Relaxed surfaces of BiTeMgSrNa (P4/nmm)

Miller indices refer to the conventional cell with roughly a = 4.7 Å, c = 14.6 Å. A slab's termination, or an adsorbate's site, needn't be the most stable one. Unless it was free, the lattice is the bulk crystal's, which may come from another functional.

A (001) slab (2 Bi, 2 Mg, 2 Na, 2 Sr and 2 Te atoms), relaxed in r2SCAN+rVV10 with the first 4 atoms held:
10
Lattice="4.6986 0 0 0 4.6986 0 0 0 26.9178" pbc="T T F"
Bi 3.524 3.524 12.119
Na 1.175 1.175 12.905
Sr 3.524 3.524 15.779
Te 1.175 1.175 15.892
Na 3.524 3.524 7.71
Bi 1.175 1.175 8.482
Mg 3.524 1.175 10.313
Mg 1.175 3.524 10.313
Sr 1.175 1.175 19.121
Te 3.524 3.524 19.187

A (001) slab (2 Bi, 2 Mg, 2 Na, 2 Sr and 2 Te atoms), relaxed in r2SCAN+rVV10:
10
Lattice="4.6986 0 0 0 4.6986 0 0 0 26.5798" pbc="T T F"
Te 3.524 3.524 7.624
Sr 1.175 1.175 7.928
Na 3.524 3.524 10.63
Bi 1.175 1.175 11.49
Mg 3.524 1.175 13.29
Mg 1.175 3.524 13.29
Bi 3.524 3.524 15.09
Na 1.175 1.175 15.95
Sr 3.524 3.524 18.652
Te 1.175 1.175 18.956

A (111) slab (8 Bi, 8 Mg, 8 Na, 8 Sr and 8 Te atoms), relaxed in r2SCAN+rVV10:
40
Lattice="6.6448 0 0 3.3224 14.7703 0 0 0 27.5316" pbc="T T F"
Bi 6.645 1.471 7.685
Na 3.322 2.175 7.677
Te 3.322 5.074 8.511
Sr 6.645 4.887 8.657
Mg 4.819 14.263 8.978
Mg 8.471 14.263 8.978
Te 6.645 8.171 9.201
Sr 3.322 8.205 9.371
Na 6.645 11.036 9.988
Bi 3.322 11.899 9.982
Bi 3.322 0.613 10.951
Na 6.645 1.518 11.118
Sr 3.322 4.248 11.72
Te 6.645 4.361 11.872
Mg 4.964 13.259 12.129
Mg 8.326 13.259 12.129
Te 3.322 7.481 12.548
Sr 6.645 7.589 12.48
Na 3.322 10.399 13.128
Bi 6.645 11.136 13.349
Bi 3.322 14.668 14.183
Na 3.322 0.634 14.404
Te 3.322 3.553 14.984
Sr 6.645 3.445 15.052
Mg 5.003 12.545 15.402
Mg 8.286 12.545 15.402
Te 6.645 6.672 15.659
Sr 3.322 6.785 15.812
Na 6.645 9.515 16.413
Bi 3.322 10.421 16.58
Bi 6.645 13.905 17.55
Na 3.322 14.768 17.543
Sr 3.322 2.828 18.161
Te 6.645 2.863 18.33
Mg 5.148 11.541 18.553
Mg 8.141 11.541 18.553
Sr 6.645 6.147 18.875
Te 3.322 5.96 19.02
Bi 6.645 9.562 19.847
Na 3.322 8.859 19.854

A (110) slab (8 Bi, 8 Mg, 8 Na, 8 Sr and 8 Te atoms), relaxed in r2SCAN+rVV10:
40
Lattice="6.6448 0 0 0 14.3918 0 0 0 28.6896" pbc="T T F"
Mg 1.661 0 7.998
Bi 3.256 1.861 9.276
Te 6.62 5.637 9.302
Te 3.347 8.755 9.302
Bi 0.067 12.53 9.276
Na 6.603 2.681 9.472
Sr 3.294 5.497 9.478
Sr 0.029 8.895 9.478
Na 3.364 11.711 9.472
Mg 4.984 0 10.854
Mg 1.661 0 11.059
Sr 6.634 5.482 12.642
Sr 3.333 8.91 12.642
Bi 6.584 1.805 12.675
Na 3.269 2.586 12.673
Te 3.313 5.578 12.725
Te 0.009 8.814 12.725
Na 0.054 11.806 12.673
Bi 3.384 12.587 12.675
Mg 4.984 0 14.336
Mg 1.661 0 14.353
Bi 3.261 1.805 16.015
Na 6.591 2.586 16.017
Sr 3.312 5.482 16.048
Te 6.636 5.578 15.965
Te 3.332 8.814 15.965
Sr 0.011 8.91 16.048
Na 3.376 11.806 16.017
Bi 0.061 12.587 16.015
Mg 4.984 0 17.631
Mg 1.661 0 17.836
Na 3.281 2.681 19.217
Sr 6.616 5.497 19.212
Sr 3.351 8.895 19.212
Na 0.042 11.711 19.217
Bi 6.578 1.861 19.413
Te 3.297 5.637 19.387
Te 0.025 8.755 19.387
Bi 3.389 12.53 19.413
Mg 4.984 0 20.691
